Relaxed structures: amorphous Sn43Zn30Al14Ga13 oxide

A learned potential made each cell by melting and quenching, and DFT then relaxed it at 0 K.

A cell of the glass, with its volume free (Al5Ga5O61Sn17Zn12), relaxed in r2SCAN+rVV10:
100
Lattice="10.665 0 0 0 10.665 0 0 0 10.665" pbc="T T T"
O 5.634 6.636 0.072
O 8.409 6.042 0.247
O 7.407 9.495 0.229
O 6.242 1.431 0.312
O 2.795 7.057 0.398
Zn 3.155 10.376 0.371
Sn 8.864 7.954 0.485
Zn 4.432 2.161 0.58
O 0.594 1.913 0.736
O 3.776 3.974 0.652
O 0.686 4.883 0.706
O 9.017 3.114 0.86
O 10.586 7.342 1.411
Sn 6.029 10.227 1.425
Zn 8.124 4.675 1.591
Ga 1.65 7.912 1.593
O 9.665 0.249 1.687
O 4.317 0.607 1.837
Al 5.438 6.684 1.841
Al 10.128 2.029 2.285
Al 0.221 5.589 2.263
O 5.504 8.398 2.33
O 2.507 9.356 2.287
O 8.293 8.389 2.413
Zn 3.518 4.172 2.49
O 6.668 5.548 2.488
O 1.599 6.427 3.004
Ga 9.368 9.72 3.037
O 0.314 3.646 3.066
O 9.307 5.549 3.072
O 4.316 6.035 3.12
O 6.537 0.509 3.2
O 5.143 3.202 3.297
O 8.733 2.427 3.388
Zn 8.084 6.946 3.592
O 2.762 1.661 3.684
O 0.333 1.145 3.806
Sn 4.742 1.291 3.792
Sn 1.901 10.37 3.844
Zn 4.69 8.567 4.008
O 0.168 9.151 4.039
O 2.734 4.203 4.244
Sn 5.848 4.821 4.279
Zn 9.192 4.131 4.385
Sn 1.368 2.786 4.575
O 3.893 10.29 4.556
O 8.551 10.251 4.631
Sn 2.74 6.16 4.668
Sn 7.738 1.445 4.752
O 6.968 6.346 4.968
O 2.79 8.097 4.975
O 7.268 3.602 5.185
O 5.894 1.347 5.597
O 4.596 5.597 5.743
Sn 10.225 10.088 5.817
O 5.213 8.598 5.863
O 1.601 10.47 5.869
O 9.604 4.488 6.246
O 9.311 1.256 6.33
O 1.919 5.592 6.484
O 8.211 8.073 6.526
Sn 3.381 9.377 6.493
O 1.361 2.819 6.596
Sn 6.422 7.246 6.683
Zn 7.776 4.191 7.033
Zn 3.625 4.854 7.218
O 3.722 0.563 7.321
O 10.543 9.02 7.384
Sn 5.576 1.394 7.593
Sn 0.4 4.807 7.555
O 6.851 5.641 7.927
Ga 9.75 1.783 8.013
O 4.28 3.06 7.984
Ga 9.238 7.825 7.998
O 7.176 2.573 8.071
O 2.819 8.421 8.192
Sn 2.433 1.975 8.266
O 5.513 8.03 8.328
O 6.579 10.554 8.259
O 10.559 6.544 8.485
O 0.692 0.977 8.608
O 9.71 3.522 8.789
Zn 1.024 8.405 8.92
O 1.574 3.818 9.03
O 3.74 5.666 8.966
O 7.774 7.73 9.241
Al 6.497 9.198 9.327
O 8.979 1.031 9.556
Zn 4.889 4.238 9.636
Sn 4.073 7.582 9.613
Al 7.076 6.012 9.718
O 9.879 9.025 9.819
O 3.25 1.351 9.957
Sn 7.666 2.459 10.093
O 6.706 4.236 10.221
Ga 0.064 3.45 10.446
O 4.854 9.391 10.402
Sn 10.627 0.169 10.475
Zn 2.378 5.163 10.458
O 1.51 9.532 10.588

A cell of the glass, with its volume free (Al5Ga5O61Sn17Zn12), relaxed in r2SCAN+rVV10:
100
Lattice="10.7091 0 0 0 10.7091 0 0 0 10.7091" pbc="T T T"
Sn 1.77 7.632 0.139
O 7.627 3.98 0.266
Zn 10.691 10.579 0.348
O 5.034 8.809 0.499
Zn 9.52 4.223 0.612
O 2.988 6.031 0.59
Sn 9.194 7.679 0.726
Sn 1.763 2.246 0.803
O 3.436 0.916 1.031
O 2.417 9.294 1.044
O 4.89 4.272 1.191
Sn 6.626 5.334 1.503
O 0.362 7.346 1.74
O 0.902 0.718 1.84
O 7.609 7.103 1.772
Zn 5.428 1.06 1.851
O 7 10.56 1.948
O 9.443 9.382 2.006
Zn 5.979 8.803 2.169
O 2.281 3.553 2.275
O 9.757 4.8 2.446
Sn 3.562 5.205 2.414
O 8.993 2.098 2.538
Al 2.721 10.448 2.464
O 5.282 6.393 2.824
Sn 8.573 0.267 3.038
O 4.475 10.171 2.959
Zn 0.389 5.832 3.152
O 7.129 4.307 3.268
Sn 0.166 8.8 3.3
O 2.2 6.25 3.485
O 5.367 1.789 3.732
Zn 3.304 2.588 3.67
O 2.022 9.201 3.673
O 2.503 0.966 3.804
Sn 9.035 3.605 3.839
O 4.156 4.198 4.132
O 6.292 8.684 4.127
O 10.251 10.529 4.229
Al 5.851 7.029 4.42
O 10.237 7.35 4.443
Ga 0.832 1.11 4.554
O 0.199 2.834 4.593
Sn 5.641 10.558 4.606
Sn 5.969 3.449 4.714
O 7.634 0.295 4.793
Ga 2.619 6.441 5.252
O 7.846 2.931 5.395
O 9.698 4.955 5.365
O 7.238 6.409 5.368
O 4.441 6.731 5.438
Zn 2.445 9.717 5.516
Ga 9.032 6.706 5.69
O 1.995 4.919 6.088
O 4.35 9.819 6.106
O 1.706 0.662 6.186
O 5.87 1.208 6.363
Sn 0.29 3.769 6.405
O 2.24 7.913 6.356
O 5.464 4.099 6.511
Sn 7.963 1.365 6.73
O 9.987 1.907 7.02
Zn 3.676 4.4 6.993
Zn 4.181 7.977 6.998
Zn 6.428 5.71 7.057
O 7.903 10.206 7.414
Ga 4.945 0.188 7.544
O 9.384 7.332 7.489
O 1.664 2.961 7.766
O 0.269 9.76 7.781
O 5.651 7.254 7.884
Sn 0.893 1.015 7.97
Zn 1.261 8.044 8.006
O 10.49 4.72 8.09
O 7.792 5.126 8.296
O 7.52 2.245 8.525
Al 9.318 5.925 8.629
Sn 9.205 9.342 8.601
O 3.709 0.974 8.705
O 3.326 5.316 8.667
O 5.376 9.792 8.927
Al 7.139 3.808 9.247
Sn 1.525 4.544 9.199
O 5.381 3.847 9.257
O 1.031 6.554 9.315
O 2.808 8.61 9.253
Sn 5.988 7.972 9.667
Ga 4.517 2.318 9.76
O 9.169 0.227 9.902
O 1.338 0.857 9.896
O 7.941 8.334 9.865
Zn 7.482 0.954 10.089
Al 4.31 5.029 10.216
O 3.032 3.339 10.277
O 10.571 8.698 10.269
Sn 3.711 10.123 10.275
O 9.39 6.009 10.38
O 5.737 6.168 10.478
O 0.461 3.563 10.628
O 5.759 1.342 10.684

A cell of the glass, with its volume free (Al6Ga6O61Sn16Zn11), relaxed in r2SCAN+rVV10:
100
Lattice="10.6232 0 0 0 10.6232 0 0 0 10.6232" pbc="T T T"
O 8.715 10.092 0.047
O 5.599 10.141 0.17
O 1.297 0.244 0.423
Ga 0.558 1.948 0.354
O 2.81 8.345 0.547
Al 5.79 3.199 0.634
Zn 3.352 1.493 0.686
Sn 1.779 6.57 0.819
O 2.04 3.052 0.852
Sn 8.936 4.097 1.123
O 7.991 7.931 1.18
O 7.398 2.83 1.272
Sn 7.137 9.753 1.324
O 0.11 5.26 1.464
O 0.309 8.039 1.493
O 5.282 6.166 1.625
O 10.234 2.708 1.829
Sn 1.652 9.606 2.069
O 3.22 0.306 2.168
O 4.993 3.203 2.206
O 8.221 5.46 2.344
O 2.521 5.498 2.417
Sn 1.249 3.89 2.596
Zn 9.781 6.754 2.622
Sn 6.82 6.895 2.676
O 7.645 0.395 2.776
O 5.937 8.819 2.753
Zn 4.368 4.912 2.924
O 0.03 10.356 2.943
Zn 6.634 2.267 3.123
O 2.553 8.302 3.232
Ga 3.375 1.225 3.721
O 2.565 2.852 3.778
O 8.251 7.779 3.823
O 5.815 5.844 4.168
O 0.131 6.862 4.248
Sn 9.104 10.448 4.15
O 5.13 0.993 4.264
Ga 5.792 9.846 4.29
O 0.617 4.251 4.481
Ga 1.841 7.302 4.533
O 2.466 0.196 4.956
O 9.79 1.461 4.993
O 6.833 2.777 4.981
O 8.741 5.112 5.233
O 2.975 5.959 5.183
Zn 6.924 4.654 5.28
O 7.312 10.315 5.282
Zn 9.645 3.383 5.439
Zn 4.771 6.91 5.373
O 4.713 8.835 5.412
Sn 9.171 7.017 5.472
Zn 0.921 1.086 5.606
O 9.794 9.088 5.574
O 4.251 3.436 5.679
Sn 2.315 4.023 5.652
Al 5.393 2.074 5.819
O 1.873 8.204 6.228
Sn 3.279 9.773 6.509
O 1.108 2.727 6.612
O 7.511 7.769 6.606
O 4.526 0.766 6.882
Ga 7.485 9.609 6.964
O 5.028 6.338 7.24
O 10.279 6.921 7.223
Sn 0.183 8.945 7.297
O 9.202 2.899 7.362
Zn 4.795 4.378 7.395
O 1.497 10.555 7.387
O 7.25 5.061 7.477
Zn 2.967 6.677 7.499
O 5.879 2.703 7.589
O 2.847 4.74 7.61
O 9.01 10.177 7.847
O 3.437 8.445 8.144
Al 0.196 2.746 8.184
Sn 6.756 6.849 8.21
O 6.154 9.71 8.245
Sn 7.637 3.389 8.475
Sn 5.365 0.924 8.779
O 0.465 4.356 8.825
Ga 9.965 5.795 8.806
O 1.631 1.999 9.13
Al 1.682 0.174 9.223
O 8.534 7.168 9.198
Al 8.779 0.545 9.288
O 7.309 1.513 9.274
O 0.409 9.359 9.261
O 3.481 0.055 9.429
Zn 2.312 4.008 9.437
O 9.895 1.838 9.612
O 8.675 4.536 9.82
O 5.558 7.284 9.803
O 0.428 6.825 9.911
Sn 4.28 8.87 9.913
O 5.884 4.49 10.034
O 4.793 2.145 10.263
O 3.188 5.634 10.267
Sn 9.69 8.295 10.485
Al 4.92 5.828 10.595

A cell of the glass, with its volume free (Al6Ga4O61Sn17Zn12), relaxed in r2SCAN+rVV10:
100
Lattice="10.6097 0 0 0 10.6097 0 0 0 10.6097" pbc="T T T"
Sn 9.867 10.242 0.145
Sn 6.58 2.576 0.346
O 2.363 2.852 0.329
Sn 3.5 4.579 0.343
O 1.605 5.437 0.262
Sn 8.233 5.449 0.67
Zn 0.815 7.169 0.764
O 8.802 8.597 1.015
O 5.837 9.175 0.973
Sn 3.499 1.378 1.227
Al 4.644 7.676 1.311
O 3.007 8.451 1.268
O 4.725 3.246 1.455
Zn 0.728 4.353 1.642
O 7.833 3.77 1.736
O 4.122 5.916 1.682
O 9.94 5.869 1.741
O 6.887 6.481 1.702
O 7.193 1.408 1.87
O 9.976 0.051 2.117
Ga 6.256 10.466 2.175
Zn 5.677 4.959 2.337
O 2.007 0.24 2.422
O 4.589 0.491 2.68
O 0.61 8.132 2.668
Al 2.185 9.083 2.701
Ga 9.331 8.987 2.777
O 1.13 2.971 2.936
O 5.05 7.936 3.05
O 1.404 5.422 3.24
Zn 7.008 7.559 3.338
O 7.483 9.586 3.289
Sn 0.458 1.196 3.398
Al 10.605 6.486 3.388
Sn 7.688 2.813 3.518
O 8.987 7.43 3.847
O 6.212 4.181 4.014
O 9.167 1.582 4.145
Al 2.106 4.09 4.223
O 2.816 8.654 4.314
Zn 4.623 1.171 4.512
Sn 4.142 7.039 4.536
O 6.594 1.447 4.571
O 3.321 2.707 4.628
Ga 7.915 0.109 4.739
O 8.726 4.35 4.676
O 3.513 5.227 4.811
O 9.694 9.736 4.892
O 6.237 6.775 5.022
O 1.187 0.793 5.2
O 0.076 6.323 5.249
Zn 4.712 3.749 5.377
O 1.15 3.7 5.697
Sn 7.188 5.142 5.77
Ga 10.215 4.584 5.898
Sn 9.612 7.899 5.871
O 3.889 0.47 6.147
O 7.3 9.657 6.113
Sn 2.922 9.414 6.301
Zn 2.31 2.128 6.434
O 4.078 7.768 6.427
O 1.071 8.798 6.545
Sn 10.595 0.041 6.641
O 6.065 3.806 6.693
O 8.276 6.638 6.793
Zn 6.515 7.924 6.762
O 9.111 1.255 7.305
O 8.989 4.261 7.326
O 9.481 9.108 7.569
O 6.061 1.211 7.712
O 5.837 6.256 7.679
O 1.402 0.663 7.839
Sn 7.557 10.6 7.925
O 0.046 6.281 8.05
O 3.246 2.317 8.25
O 3.676 9.453 8.322
Al 9.023 5.786 8.404
Zn 0.611 8.077 8.392
Sn 4.38 0.73 8.533
Zn 5.639 4.434 8.46
Sn 4.245 7.094 8.49
O 6.404 8.949 8.451
O 0.831 3.296 8.591
Sn 9.514 2.779 8.816
Zn 1.439 5.178 8.867
O 3.728 5.016 9.01
O 2.367 7.33 8.997
Al 1.713 1.834 9.295
O 7.844 2.083 9.528
O 8.171 6.769 9.667
O 9.318 4.576 9.831
O 8.147 10.139 9.794
Zn 2.574 9.147 10.047
O 10.591 1.367 10.052
O 2.677 0.472 10.202
O 6.365 4.442 10.241
O 5.18 7.306 10.233
O 0.572 8.813 10.247
Sn 7.094 8.362 10.261
O 5.122 1.221 10.442

A cell of the glass, with its volume free (Al5Ga5O61Sn17Zn12), relaxed in r2SCAN+rVV10:
100
Lattice="10.672 0 0 0 10.672 0 0 0 10.672" pbc="T T T"
O 1.427 0.116 0.127
O 4.563 0.754 0.219
O 8.119 4.319 0.21
Sn 0.676 8.748 0.24
Zn 3.651 7.165 0.369
O 2.242 3.383 0.511
Al 1.093 4.967 0.494
O 4.836 8.668 0.508
O 10.588 6.505 0.589
O 7.643 7.759 0.805
O 6.863 10.515 0.838
Sn 0.718 1.919 0.871
Zn 8.604 6.064 0.901
O 10.401 3.69 0.954
Sn 4.223 3.937 1.035
O 9.324 1.023 1.161
Sn 7.647 2.615 1.238
O 2.164 8.118 1.444
Sn 8.551 9.563 1.425
O 4.538 5.901 1.608
O 5.766 2.814 1.803
Sn 5.041 10.181 1.826
O 10.209 8.507 1.908
O 1.336 5.397 2.313
Al 0.056 6.711 2.415
O 9.088 6.165 2.846
O 1.043 2.145 2.872
O 3.584 3.556 2.876
O 3.347 10.459 2.934
Al 5.013 6.791 3.043
O 5.703 8.485 2.999
O 8.13 2.533 3.186
O 0.79 10.005 3.315
Sn 2.336 8.724 3.374
O 8.369 9.645 3.39
O 5.902 0.485 3.519
Zn 4.671 2.193 3.643
Zn 9.906 2.525 3.732
Sn 1.821 3.981 3.664
O 6.177 5.805 3.893
O 3.601 7.339 4.05
O 0.69 7.413 4.063
Ga 7.934 6.29 4.205
Sn 1.731 0.756 4.325
Zn 9.995 9.018 4.276
O 10.575 4.172 4.518
Sn 6.653 9.421 4.531
Ga 7.202 1.786 4.622
O 10.495 1.09 4.973
O 2.752 2.299 4.971
O 5.756 2.768 5.085
O 2.486 5.03 5.197
O 7.73 7.852 5.238
O 2.326 9.792 5.411
Zn 5.998 4.611 5.505
Ga 1.312 6.379 5.491
O 7.589 0.191 5.586
O 8.122 5.295 5.787
Zn 4.157 7.539 5.974
O 5.245 9.222 6.036
O 8.439 2.48 6.077
Sn 9.693 4.187 6.427
O 10.132 9.077 6.44
Sn 9.444 0.402 6.465
Zn 2.665 3.328 6.654
O 5.349 6.214 6.669
O 2.288 7.438 6.789
O 0.636 3.137 6.911
O 0.108 5.963 6.875
Zn 7.223 6.835 6.873
Sn 1.612 9.356 7.246
O 6.138 3.962 7.438
Ga 5.033 10.23 7.551
O 0.492 0.308 7.72
O 2.99 4.884 7.793
Sn 7.274 2.448 7.928
O 8.405 0.701 8.086
O 5.596 1.239 8.174
O 3.309 9.861 8.23
Ga 0.988 2.023 8.284
O 2.769 2.046 8.349
O 8.802 3.799 8.285
Zn 9.459 8.349 8.317
Sn 4.858 5.097 8.416
Sn 1.501 6.077 8.446
O 7.84 7.399 8.575
O 0.821 8.137 8.886
O 6.186 9.716 8.984
O 0.359 4.778 9.416
O 4.972 6.817 9.368
Zn 3.099 0.656 9.652
O 10.453 2.167 9.664
Zn 9.215 0.652 9.802
Al 6.059 0.603 9.921
Al 9.616 3.855 9.889
O 7.326 1.892 10.01
O 5.046 3.909 9.959
Sn 6.396 8.021 9.957
O 9.515 9.425 10.157
O 2.36 6.025 10.258

A cell of the glass, with its volume free (Al5Ga5O60Sn17Zn11), relaxed in r2SCAN+rVV10:
98
Lattice="10.5507 0 0 0 10.5507 0 0 0 10.5507" pbc="T T T"
O 4.61 4.357 0.318
Ga 9.182 7.018 0.476
Sn 8.975 9.957 0.593
O 7.714 8.173 0.789
O 4.864 1.601 1.13
Zn 1.351 4.109 1.143
O 3.201 6.625 1.124
O 10.172 3.346 1.156
Sn 3.332 8.595 1.187
O 5.243 9.162 1.23
Zn 1.014 1.045 1.312
O 2.45 2.332 1.389
Sn 8.349 4.219 1.378
O 6.621 5.492 1.535
O 1.817 9.79 1.55
Ga 5.854 0.263 1.935
O 9.369 5.916 1.89
O 7.677 0.102 2.105
Sn 4.436 5.286 2.142
Zn 6.666 7.395 2.326
O 9.819 8.992 2.252
O 7.924 2.816 2.653
O 2.476 4.706 2.701
Sn 3.754 2.189 2.913
Zn 9.794 2.509 3.039
O 0.262 0.886 3.104
O 4.982 3.704 3.287
O 5.053 6.812 3.258
O 2.943 8.475 3.349
Sn 0.978 9.061 3.314
O 4.82 0.606 3.546
Zn 8.432 9.597 3.519
Zn 9.125 6.485 3.819
O 7.708 7.823 3.883
O 10.502 4.189 3.966
O 0.501 7.093 3.982
Zn 6.73 3.237 4.098
Sn 1.493 5.364 4.359
O 2.62 2.313 4.537
O 8.092 4.734 4.636
Sn 4.154 7.79 4.8
O 5.652 9.149 4.85
Zn 0.789 1.324 4.933
O 6.754 1.521 5.021
O 1.019 9.838 5.133
O 3.242 5.953 5.19
Al 5.456 0.327 5.315
O 8.784 9.722 5.447
O 9.529 2.295 5.46
Al 9.596 4.079 5.572
Al 7.178 5.384 5.994
O 5.771 6.635 6.042
Sn 7.16 8.432 6.044
O 5.885 4.014 6.096
O 8.363 6.809 6.079
Sn 8.225 1.039 6.319
Al 3.002 2.119 6.253
O 0.599 4.869 6.264
O 4.1 0.744 6.441
O 3.562 8.415 6.603
Ga 10.478 9.466 6.555
O 1.454 1.57 6.778
Sn 4.332 5.347 6.839
O 6.623 10.334 6.827
O 3.166 3.668 7.065
O 8.557 4.643 7.179
O 10.469 7.832 7.366
O 9.636 0.294 7.588
O 7.507 2.231 7.805
Al 6.101 3.292 7.751
Sn 9.063 6.548 7.985
O 1.334 9.733 8.023
Sn 3.358 9.86 7.952
Sn 1.433 4.556 8.126
O 2.901 6.035 8.054
O 7.49 8.017 8.092
O 5.777 4.924 8.337
Sn 0.669 1.135 8.593
O 0.047 3.068 8.55
Zn 6.295 0.74 8.682
O 5.072 2.278 8.734
Zn 8.774 3.41 8.877
Ga 0.971 8 8.992
O 4.996 9.807 9.031
O 0.337 6.057 9.057
O 2.649 1.048 9.262
O 8.255 6.004 9.749
O 2.709 8.356 9.696
Zn 3.54 6.338 9.796
Sn 6.417 8.569 9.754
O 2.246 3.962 9.882
O 7.449 10.335 9.895
O 5.408 6.917 10.017
Ga 6.293 5.226 10.146
Sn 3.74 2.559 10.208
O 7.444 3.63 10.232
O 10.084 8.387 10.17
O 10.336 0.709 10.415
